Relaxed point defects in Nb2HfC2 (R3m)

Each is one defect in a periodic cell, named by the atoms that it adds and removes. Nearby atoms may have rearranged, and its site needn't be the most stable one. Unless it was free, the lattice is the bulk crystal's, which may come from another functional.

One C vacancy (C23Hf12Nb24), relaxed in r2SCAN:
59
Lattice="4.8073 -8.3265 0 1.6024 6.4762 7.6154 -3.2049 -7.4013 7.6154" pbc="T T T"
Hf 3.207 -7.401 2.569
Hf 1.588 -4.634 2.562
Hf 0.001 -1.848 2.569
Nb 3.194 -11.108 5.129
Nb 1.592 -8.333 5.129
Nb 3.204 -5.546 5.144
Nb 1.607 -2.779 5.144
Nb 3.216 -0.016 5.142
Nb 1.594 2.793 5.142
Nb 0.008 -5.546 5.182
Nb 4.808 -2.775 5.151
Nb -0.006 -0.003 5.178
C 1.606 -12.028 6.293
C 0.001 -9.248 6.293
C 3.209 -9.249 6.307
C -1.602 -6.476 6.299
C 1.628 -6.492 6.311
C 4.808 -6.48 6.298
C -0.001 -3.67 6.311
C 3.205 -3.7 6.29
C 1.599 -0.922 6.298
C 4.81 -0.927 6.295
C 3.18 1.836 6.301
C 1.602 4.629 6.295
Nb 1.62 -10.167 7.617
Nb -3.201 -7.399 7.611
Nb -0.001 -7.407 7.614
Nb 3.147 -7.366 7.573
Nb -1.608 -4.623 7.614
Nb 1.613 -4.62 7.62
Nb 4.808 -4.642 7.624
Nb 0.002 -1.918 7.573
Nb 3.191 -1.842 7.624
Nb 1.66 0.958 7.572
C 1.606 -13.88 8.926
C -0.003 -11.104 8.926
C -1.603 -8.322 8.926
C 1.61 -8.328 8.93
C 0.002 -5.55 8.929
C 3.212 -5.561 8.93
C -1.6 -2.769 8.93
C 1.597 -2.765 8.93
C 4.807 -2.776 8.93
C 3.2 -0.003 8.925
C 1.598 2.773 8.925
Hf 1.594 -12.028 10.183
Hf -0.005 -9.259 10.183
Hf -1.598 -6.474 10.187
Hf 1.612 -6.481 10.18
Hf 0.001 -3.69 10.18
Hf 3.21 -3.698 10.189
Hf 3.161 -9.277 10.263
Hf 1.637 -0.942 10.262
Hf 0.003 1.889 10.262
Nb 3.217 -7.405 12.775
Nb 1.597 -4.629 12.782
Nb 0.003 -1.838 12.775
Nb 1.603 -6.48 15.224
Nb -0.004 -3.698 15.224
